Relaxed surfaces of MgTaSrLaO6 (P21)

Miller indices refer to the conventional cell with roughly a = 5.6 Å, b = 5.7 Å, c = 8.0 Å, beta = 90.0°. A slab's termination, or an adsorbate's site, needn't be the most stable one. Unless it was free, the lattice is the bulk crystal's, which may come from another functional.

A (001) slab (4 La, 4 Mg, 24 O, 4 Sr and 4 Ta atoms), relaxed in r2SCAN with the first 18 atoms held:
40
Lattice="5.6292 0 0 0 5.6505 0 0 0 29.8974" pbc="T T F"
O 3.788 0.09 11.829
La 4.235 2.643 11.871
O 1.829 2.915 11.907
La 1.382 5.468 11.866
O 0.196 1.273 13.487
O 5.482 4.022 13.497
Ta 1.416 2.817 13.908
Mg 4.211 5.636 13.87
O 2.958 1.627 14.076
O 2.567 4.401 14.09
O 1.035 2.747 15.807
Sr 1.442 0.132 15.869
Sr 4.172 2.957 15.854
O 4.578 5.572 15.916
O 3.047 1.576 17.633
O 2.655 4.452 17.647
Ta 4.197 5.642 17.816
Mg 1.402 2.811 17.854
O 1.096 2.663 7.78
O 4.499 5.578 7.906
Sr 1.352 0.273 7.98
Sr 4.376 2.949 7.972
O 3.134 1.663 9.685
O 2.568 4.563 9.693
Ta 4.171 0.003 9.819
Mg 1.434 2.847 9.783
O 0.179 1.145 10.188
O 5.348 4.054 10.182
O 0.127 1.208 18.256
O 5.434 4.104 18.261
O 3.779 0.064 19.806
La 4.297 2.687 19.908
O 1.806 2.799 19.866
La 1.371 5.544 19.94
O 0.042 1.384 21.481
O 5.617 4.112 21.464
Ta 1.507 2.77 21.721
Mg 4.172 5.589 21.781
O 2.771 1.413 22.006
O 2.705 4.204 21.977

A (112) slab (8 La, 8 Mg, 48 O, 8 Sr and 8 Ta atoms), relaxed in r2SCAN with the first 32 atoms held:
80
Lattice="7.976 0 0 -0.0273 11.2895 0 0 0 27.1631" pbc="T T F"
O 6.926 10.514 11.731
Ta 5.005 4.934 12.127
La 2.856 7.858 12.09
La 6.871 7.873 12.067
Sr 7.124 2.08 12.209
O 6.939 4.59 12.213
Mg 0.999 4.954 12.161
Mg 0.991 10.609 12.164
Ta 4.969 10.623 12.204
Sr 3.076 2.048 12.262
O 3.05 5.39 12.265
O 3.038 10.564 12.501
O 5.215 0.903 13.32
O 0.763 8.889 13.345
O 5.366 6.507 13.383
O 1.277 3.362 13.463
O 5.279 9.386 13.7
O 0.713 0.616 13.762
O 4.755 3.841 13.803
O 0.775 6.134 13.867
O 2.953 7.696 14.553
Ta 1.032 2.115 14.948
La 6.859 5.039 14.911
La 2.898 5.055 14.888
O 2.966 1.772 15.034
Mg 5.002 2.135 14.982
Ta 0.996 7.805 15.025
Mg 4.994 7.791 14.985
Sr 3.124 10.551 15.031
O 7.053 2.572 15.086
Sr 7.052 10.519 15.083
O 7.041 7.745 15.323
O 0.978 9.056 7.989
O 0.944 0.495 8.291
O 0.907 5.965 8.326
O 4.98 9.62 8.358
O 2.954 2.343 8.97
La 2.906 10.294 9.036
La 7.034 10.327 9.105
Ta 1.007 7.619 9.194
O 7.027 2.273 9.342
Ta 1.081 1.983 9.428
O 2.988 7.546 9.368
Mg 4.972 7.887 9.433
Sr 2.923 4.969 9.503
Mg 4.932 2.051 9.574
Sr 7.151 4.88 9.594
O 7.004 7.951 9.552
O 4.7 0.382 10.494
O 1.115 3.722 10.462
O 5.159 6.087 10.515
O 1.355 9.305 10.582
O 4.744 3.417 10.929
O 1.214 0.985 10.97
O 0.832 6.635 11.022
O 4.769 8.9 11.126
O 1.322 3.786 16.056
O 4.784 6.106 16.091
O 1.189 9.391 16.15
O 5.205 0.449 16.172
O 4.754 3.395 16.611
O 1.216 6.687 16.64
O 0.803 1.052 16.655
O 4.878 9.035 16.671
O 6.962 5.035 17.432
Mg 1.03 10.695 17.602
Mg 1.019 4.878 17.669
Sr 3.151 7.765 17.731
Sr 6.881 7.762 17.7
Ta 5.037 10.777 17.741
La 6.903 2.489 17.925
Ta 4.944 5.102 17.938
La 3.014 2.481 17.978
O 2.996 5.045 17.96
O 6.964 10.29 17.986
O 3.051 10.567 17.986
O 0.959 3.144 18.731
O 5.099 0.989 18.833
O 5.059 6.772 18.822
O 5.191 3.724 19.16

A (010) slab (4 La, 4 Mg, 24 O, 4 Sr and 4 Ta atoms), relaxed in r2SCAN with the first 16 atoms held:
40
Lattice="5.6292 0 0 0.004 7.9871 0 0 0 26.6378" pbc="T T F"
La 1.39 3.996 11.712
O 4.59 7.932 11.816
Mg 4.219 1.992 11.881
Ta 4.209 6.033 11.886
O 3.796 4.032 11.985
Sr 1.453 7.98 12.027
O 0.143 5.622 13.092
O 0.204 2.374 13.167
O 2.966 1.786 13.522
O 3.059 6.216 13.47
La 4.243 3.991 14.537
O 1.043 0.055 14.641
Ta 1.424 1.954 14.712
Mg 1.414 5.995 14.706
O 1.837 3.955 14.81
Sr 4.18 0.007 14.852
O 3.098 1.978 8.037
O 3.335 5.958 8.065
La 4.099 4.128 8.832
O 1.099 0.062 8.867
Ta 1.572 1.908 9.147
O 1.58 3.931 9.099
Mg 1.588 6.052 9.069
Sr 4.263 7.94 9.098
O 5.45 2.243 10.102
O 5.414 5.695 10.289
O 2.539 1.777 10.72
O 2.614 6.154 10.759
O 5.42 2.334 15.802
O 5.331 5.737 15.838
O 2.58 1.796 16.306
O 2.615 6.183 16.476
Ta 4.369 5.966 17.428
Mg 4.417 2.024 17.52
La 1.411 3.896 17.501
O 4.345 7.915 17.599
O 3.842 4.08 17.709
Sr 1.39 0.053 17.803
O 0.53 2.187 18.476
O 0.294 5.835 18.506

A (111) slab (6 La, 6 Mg, 36 O, 6 Sr and 6 Ta atoms), relaxed in r2SCAN with the first 22 atoms held:
60
Lattice="7.976 0 0 3.9758 8.9286 0 0 0 26.2824" pbc="T T F"
Sr 3.121 6.666 11.328
Sr 7.049 6.652 11.387
O 8.748 2.107 11.62
O 2.95 3.806 11.776
O 5.25 8.278 12.112
Mg 4.991 4.033 12.157
Ta 8.969 4.058 12.19
O 8.728 8.84 12.283
O 7.038 4.096 12.491
O 9.188 5.901 12.753
La 2.895 1.406 12.929
La 6.856 1.399 12.956
O 4.686 5.768 13.263
O 4.764 2.774 13.821
Ta 5.005 7.565 13.915
Mg 8.975 7.595 13.941
O 11.026 8.042 13.902
O 9.28 3.358 14.001
O 6.939 7.266 14.105
O 1.391 0.526 14.61
Sr 7.124 4.883 14.895
Sr 3.076 4.869 14.955
Sr 11.228 8.607 8.038
O 4.636 3.888 8.236
O 6.901 5.475 8.314
O 2.975 6.037 8.471
O 5.424 1.114 8.591
O 8.681 1.774 8.707
Ta 5.017 5.714 8.739
Mg 8.872 5.896 8.787
O 5.108 7.62 9.126
La 6.856 3.027 9.344
La 2.759 2.995 9.401
O 8.758 7.496 9.807
O 8.822 4.495 10.171
Ta 4.985 0.402 10.318
Mg 1.034 0.426 10.361
O 3.053 0.895 10.379
O 5.132 5.256 10.529
O 6.962 0.123 10.568
O 5.362 2.311 11.038
O 4.805 0.33 15.173
O 6.953 2.007 15.442
O 9.233 6.394 15.587
Mg 8.978 2.254 15.737
Ta 4.969 2.283 15.809
O 3.015 2.436 15.836
O 4.738 7.102 15.911
O 5.195 4.163 16.222
La 6.957 8.6 16.569
La 11.024 8.754 16.619
O 8.827 4.009 16.953
Mg 5.045 5.734 17.304
O 1.163 0.872 17.389
Ta 9.051 5.928 17.365
O 7.067 6.205 17.48
O 4.773 1.608 17.568
O 3.007 5.42 17.785
O 9.382 7.704 17.96
Sr 2.676 2.904 18.159

A (011) slab (6 La, 6 Mg, 36 O, 6 Sr and 6 Ta atoms), relaxed in r2SCAN with the first 22 atoms held:
60
Lattice="5.6292 0 0 0.004 9.7837 0 0 0 29.473" pbc="T T F"
Mg 1.41 3.261 12.427
Mg 4.219 8.145 12.433
O 0.204 9.2 13.263
La 4.239 1.527 13.447
O 2.663 4.377 13.648
O 4.586 6.437 13.562
O 1.833 1.655 13.691
O 5.425 3.692 13.698
Sr 1.449 6.597 13.707
O 2.966 8.924 13.892
Ta 4.205 4.927 14.717
Ta 1.424 9.749 14.766
O 5.486 0.997 15.512
La 1.386 3.163 15.751
O 1.043 8.158 15.805
O 0.139 5.287 15.938
O 3.055 5.991 15.904
O 3.792 3.35 15.952
Sr 4.18 8.24 16.005
O 2.571 0.731 16.165
Mg 4.215 1.625 17.046
Mg 1.41 6.524 17.04
Mg 4.225 4.893 8.269
O 5.448 6.222 8.697
O 4.642 3.182 8.869
O 2.542 5.357 8.906
O 2.667 1.088 9.105
O 1.891 8.116 9.117
O 5.417 0.403 9.191
La 4.161 8.268 9.158
Sr 1.422 3.148 9.285
Ta 4.196 1.657 10.023
Ta 1.345 6.484 10.018
O 5.589 7.568 10.987
O 0.993 4.888 11.132
La 1.367 9.716 11.085
O 3.797 0.038 11.296
O 0.148 2.056 11.304
O 3.065 2.735 11.279
O 2.738 7.069 11.346
Sr 4.155 4.958 11.504
O 0.202 2.616 17.825
La 4.253 4.82 18.1
Sr 1.388 0.042 18.156
O 1.832 4.871 18.235
O 4.575 9.636 18.173
O 5.413 6.94 18.331
O 2.637 7.676 18.345
O 2.948 2.338 18.475
Ta 1.424 3.183 19.38
Ta 4.221 8.171 19.492
O 5.509 4.213 20.019
La 1.437 6.245 20.232
O 0.955 1.558 20.417
Sr 4.185 2.037 20.528
O 3.667 6.652 20.515
O 0.331 8.382 20.547
O 2.531 3.918 20.708
O 3.299 9.489 20.673
Mg 1.501 9.699 21.15

A (012) slab (8 La, 8 Mg, 48 O, 8 Sr and 8 Ta atoms), relaxed in r2SCAN with the first 29 atoms held:
80
Lattice="5.6292 0 0 0.004 13.8385 0 0 0 28.4188" pbc="T T F"
Sr 1.449 9.332 11.802
O 5.486 0.04 12.11
O 2.663 7.22 12.487
O 2.571 0.007 12.814
O 5.425 6.591 12.763
La 4.239 4.466 13.248
Mg 4.215 1.143 13.347
Ta 4.205 8.094 13.311
O 1.043 11.503 13.261
O 1.833 4.668 13.435
Sr 4.18 11.648 13.421
O 0.2 2.414 13.777
O 3.055 9.493 14.076
O 0.139 8.841 14.342
O 2.962 2.364 14.462
La 1.386 6.776 14.874
Ta 1.42 3.433 15.012
O 3.792 7.02 15.002
Mg 1.41 10.375 14.97
O 4.586 13.747 14.981
Sr 1.445 0.108 15.064
O 5.486 4.654 15.372
O 2.663 11.834 15.748
O 5.425 11.205 16.024
O 2.571 4.621 16.075
O 1.039 2.279 16.522
La 4.239 9.08 16.509
Mg 4.215 5.757 16.608
Ta 4.205 12.709 16.572
O 1.725 6.909 7.338
O 0.424 13.577 7.91
La 1.396 11.702 8.37
Sr 1.395 4.758 8.533
O 0.07 9.426 8.566
O 3.609 11.864 8.606
Mg 1.364 1.202 8.664
O 4.602 4.826 8.699
Ta 1.387 8.11 8.654
O 2.712 2.589 8.982
O 2.869 8.969 9.368
O 5.535 2.132 9.549
La 4.351 13.64 9.848
Mg 4.231 10.405 9.939
Ta 4.164 3.485 9.95
O 0.982 6.947 10.056
O 1.93 0.065 10.188
Sr 4.148 6.844 10.286
O 0.194 11.666 10.481
O 2.838 4.788 10.744
O 5.626 4.295 11.182
O 2.891 11.464 11.23
La 1.377 2.241 11.671
O 3.741 2.434 11.704
O 4.611 9.074 11.663
Mg 1.364 5.726 11.761
Ta 1.449 12.668 11.774
Sr 4.204 2.309 16.559
O 1.874 9.17 16.712
O 0.271 6.952 17.006
O 3.053 0.304 17.279
O 0.076 13.507 17.667
O 3.044 6.903 17.809
O 4.594 4.427 18.206
Sr 1.422 4.769 18.184
O 3.728 11.548 18.194
Mg 1.462 1.038 18.442
Ta 1.481 8.024 18.36
La 1.325 11.532 18.451
O 5.488 9.127 18.691
O 2.566 2.664 19.122
O 2.655 9.119 19.473
O 5.409 1.949 19.627
O 1.015 6.689 19.647
Mg 4.223 10.267 19.609
Ta 4.181 3.365 19.685
O 2.04 13.373 19.708
La 4.256 13.504 19.84
Sr 4.255 6.868 19.961
O 5.315 11.641 20.336
O 4.059 4.62 20.994

A (11-1) slab (6 La, 6 Mg, 36 O, 6 Sr and 6 Ta atoms), relaxed in r2SCAN with the first 23 atoms held:
60
Lattice="7.976 0 0 -3.9701 8.9261 0 0 0 26.9063" pbc="T T F"
O 3.062 1.633 11.39
O 5.277 5.624 11.388
O -2.582 8.327 11.949
Sr 3.148 4.028 12.206
Sr -0.899 4.067 12.253
O 0.802 8.668 12.457
O 3.077 6.912 12.653
O 5.304 2.397 12.888
Ta -2.943 6.637 13.042
Mg 1.027 6.675 13.034
O 0.788 1.902 13.247
O -1.009 6.609 13.395
O 1.24 4.707 13.674
La 2.88 0.384 13.826
La 6.896 0.367 13.804
O 4.714 5.036 14.087
O -3.193 7.879 14.611
O 2.978 2.668 14.762
Mg 5.018 3.109 14.809
Ta 1.02 3.151 14.808
O -0.911 3.414 14.959
O 1.305 7.404 14.957
O 5.391 1.182 15.518
O 1.059 3.519 7.965
Sr -0.651 1.933 8.797
Sr 3.002 2.226 8.809
O 4.689 6.837 9.041
O -0.914 5.156 9.124
O 1.326 0.681 9.351
Ta 0.914 4.648 9.479
Mg 5.026 4.936 9.544
O 4.772 0.177 9.585
O 2.904 4.753 9.643
O 5.22 2.905 9.99
La -1.339 7.609 9.99
La 2.957 7.442 10.297
O 0.677 3.227 10.65
O 0.904 6.176 10.818
O 6.959 0.891 11.16
Ta 4.99 1.315 11.219
Mg 1.037 1.273 11.286
Sr 2.989 5.933 15.745
Sr -0.694 5.916 15.765
O 0.857 1.478 15.996
O -0.913 8.653 16.333
O 1.341 4.212 16.418
Mg -2.964 8.403 16.478
O 4.842 3.702 16.787
Ta 1.109 8.437 16.798
O 3.061 8.5 16.945
O -2.842 6.494 17.187
La 2.875 2.129 17.41
La 7.009 2.102 17.475
O 0.913 6.696 17.596
O 4.882 0.892 18.126
Ta 4.996 4.934 18.157
Mg 1.115 4.691 18.385
O 1.023 2.623 18.576
O -1.253 4.444 18.692
O 3.263 4.659 18.812

A (11-2) slab (8 La, 8 Mg, 48 O, 8 Sr and 8 Ta atoms), relaxed in r2SCAN with the first 32 atoms held:
80
Lattice="7.976 0 0 0.0329 11.2855 0 0 0 26.6829" pbc="T T F"
O 7.047 0.788 11.511
La 6.896 3.411 11.85
Mg 4.997 0.684 11.947
La 2.88 3.434 11.865
Mg 5.018 6.33 11.937
Ta 1.02 6.37 11.923
Ta 1.027 0.65 11.967
O 2.978 5.897 12.031
O 7.065 6.667 11.982
Sr 3.104 9.249 12.031
Sr 7.151 9.196 11.999
O 2.961 0.735 12.31
O 0.777 2.325 13.062
O 5.391 4.726 13.218
O 1.331 7.864 13.162
O 5.243 10.305 13.177
O 5.275 1.984 13.541
O 0.741 10.747 13.465
O 0.799 5.209 13.592
O 4.791 7.509 13.658
O 3.074 3.606 14.333
La 2.923 6.229 14.672
La 6.883 6.252 14.688
Ta 5.023 9.187 14.745
Sr 3.145 0.728 14.821
Mg 1.024 3.501 14.769
Ta 5.03 3.468 14.789
Mg 1.045 9.147 14.759
O 3.092 9.484 14.805
Sr 7.074 0.781 14.853
O 6.981 8.714 14.853
O 6.964 3.552 15.133
O 4.939 1.694 8.093
O 0.949 5.338 8.101
O 5.062 7.447 8.087
O 0.962 11.085 8.134
Sr 2.933 6.222 8.882
O 3.1 9.283 8.852
La 2.89 0.51 8.979
Sr 7.129 6.358 9.047
La 7.015 0.559 9.076
O 3.1 3.622 9.058
Mg 0.987 3.71 9.118
O 6.974 3.105 9.231
Ta 4.978 3.259 9.192
Ta 4.979 8.895 9.233
O 6.944 9.229 9.216
Mg 1.063 9.281 9.171
O 5.243 4.996 10.13
O 4.896 10.812 10.08
O 1.367 1.864 10.328
O 1.198 7.487 10.319
O 4.789 2.352 10.814
O 4.834 7.994 10.83
O 1.237 10.399 10.8
O 0.842 4.622 10.938
O 4.808 5.205 15.759
O 1.182 1.82 15.866
O 1.27 7.478 15.851
O 5.284 10.741 15.879
O 4.737 2.304 16.321
O 4.848 8.035 16.445
O 1.213 4.792 16.559
O 0.898 10.315 16.612
O 7.071 6.457 17.324
Ta 1.049 0.926 17.485
Ta 1.074 6.566 17.454
La 6.891 9.198 17.541
O 2.941 0.41 17.629
Mg 5.016 0.516 17.553
O 7.062 0.791 17.609
Mg 5.006 6.144 17.559
La 3.088 9.224 17.63
Sr 7.007 3.558 17.732
O 2.967 6.444 17.82
Sr 3.152 3.68 17.875
O 0.936 8.142 18.537
O 5.045 10.001 18.533
O 1.143 2.36 18.647
O 5.146 4.52 18.594

A (110) slab (6 La, 6 Mg, 36 O, 6 Sr and 6 Ta atoms), relaxed in r2SCAN with the first 20 atoms held:
60
Lattice="7.976 0 0 0.0028 7.9871 0 0 0 26.0465" pbc="T T F"
O 5.215 7.93 11.808
O 7.05 2.372 11.879
O 1.391 3.952 11.882
O 6.954 5.62 11.87
Ta 1.03 1.952 12.104
Mg 4.999 1.99 12.114
Mg 1.018 5.993 12.109
Ta 4.996 6.031 12.127
O 0.71 0.052 12.324
O 2.964 1.769 12.407
O 3.065 6.199 12.379
O 4.775 4.03 12.488
La 2.883 3.993 14
La 6.898 3.988 13.973
O 0.78 2.362 14.063
O 5.307 6.213 14.06
Sr 7.077 0.004 14.239
O 5.277 1.782 14.16
O 0.791 5.61 14.16
Sr 3.151 7.977 14.179
O 1.012 7.955 7.911
O 3.05 2.106 8.06
O 5.082 3.932 8.119
O 2.935 5.858 8.075
Mg 1.009 1.96 8.155
Mg 4.98 5.994 8.168
O 4.97 0.045 8.345
Ta 4.958 1.975 8.276
Ta 1.034 6.128 8.255
O 6.935 2 8.401
O 0.944 4.056 8.441
O 7.042 5.987 8.374
La 2.942 3.991 9.77
La 6.936 4.024 9.83
Sr 3.091 0 10.035
Sr 7.051 0.03 10.006
O 4.762 2.212 10.134
O 1.2 6.273 10.113
O 1.236 1.777 10.198
O 4.757 5.668 10.217
O 3.087 2.354 15.939
O 5.361 3.946 15.896
O 2.958 5.619 15.961
O 1.222 7.917 15.976
Ta 5.04 1.922 16.068
Mg 1.025 2.028 16.101
Ta 1.004 5.955 16.11
Mg 4.995 6.003 16.084
O 4.718 0.039 16.335
O 6.971 1.797 16.412
O 7.041 6.191 16.447
O 0.747 4.025 16.478
La 2.911 3.877 17.9
La 6.646 4.102 17.873
Sr 7.486 0.122 18.03
Sr 2.984 7.962 18.014
O 4.849 2.37 18.085
O 1.276 6.142 18.137
O 4.82 5.411 18.222
O 1.396 1.833 18.264

A (001) slab (8 La, 8 Mg, 48 O, 8 Sr and 8 Ta atoms), relaxed in r2SCAN:
80
Lattice="5.6505 0 0 0 11.2584 0 0 0 31.692" pbc="T T F"
O 0.282 7.512 7.682
O 2.954 9.443 7.838
La 5.548 9.602 8.123
La 2.588 7.118 8.156
O 4.033 5.606 9.321
O 1.288 11.165 9.469
O 4.247 0.011 9.589
O 1.463 5.559 9.593
Mg 5.577 6.85 9.748
Ta 2.805 10.036 9.766
O 1.479 8.443 9.935
O 4.257 8.491 9.925
Mg 0.029 1.467 9.994
Ta 2.861 4.224 10.097
O 1.532 2.832 10.173
O 4.279 2.928 10.207
O 2.763 10.147 11.73
Sr 2.93 1.416 11.839
Sr 2.881 7.244 11.79
Sr 0.06 9.772 11.788
O 5.623 1.004 11.943
Sr 0.111 4.185 11.856
O 2.864 4.697 11.886
O 5.528 6.676 11.878
O 1.566 2.605 13.61
O 4.44 2.955 13.642
O 1.519 8.237 13.607
O 4.401 8.574 13.609
Ta 5.648 1.432 13.823
Ta 5.61 7.047 13.783
Mg 2.796 9.857 13.829
Mg 2.81 4.223 13.892
O 4.107 0.195 14.221
O 1.189 5.505 14.203
O 1.226 11.144 14.245
O 4.104 5.818 14.274
O 0.09 1.847 15.818
La 2.635 7.022 15.837
O 0.075 7.485 15.788
La 5.48 9.88 15.829
La 2.655 1.391 15.863
O 2.901 3.785 15.904
La 5.46 4.248 15.855
O 2.915 9.423 15.874
O 4.051 0.126 17.447
O 1.279 5.452 17.418
O 4.014 5.766 17.489
O 1.282 11.076 17.471
Mg 5.635 7.047 17.8
Mg 5.622 1.413 17.863
Ta 2.785 4.223 17.909
Ta 2.823 9.838 17.869
O 1.575 2.697 18.083
O 4.345 3.033 18.085
O 1.615 8.316 18.05
O 4.392 8.665 18.082
O 2.797 10.267 19.749
O 2.702 4.594 19.814
O 0.039 6.574 19.806
Sr 2.936 7.085 19.836
Sr 2.886 1.498 19.904
Sr 0.055 4.027 19.902
Sr 0.105 9.854 19.853
O 5.588 1.123 19.962
O 1.454 8.343 21.485
O 4.357 8.439 21.519
Ta 0.035 7.046 21.595
Mg 2.854 9.803 21.698
O 1.431 2.78 21.767
O 4.305 2.827 21.757
Ta 5.63 1.234 21.926
Mg 2.752 4.42 21.944
O 1.422 0.001 22.103
O 4.288 5.711 22.099
O 4.113 0.106 22.223
O 1.208 5.665 22.371
La 5.414 4.152 23.536
La 2.723 1.668 23.569
O 0.129 1.827 23.854
O 3.107 3.758 24.01
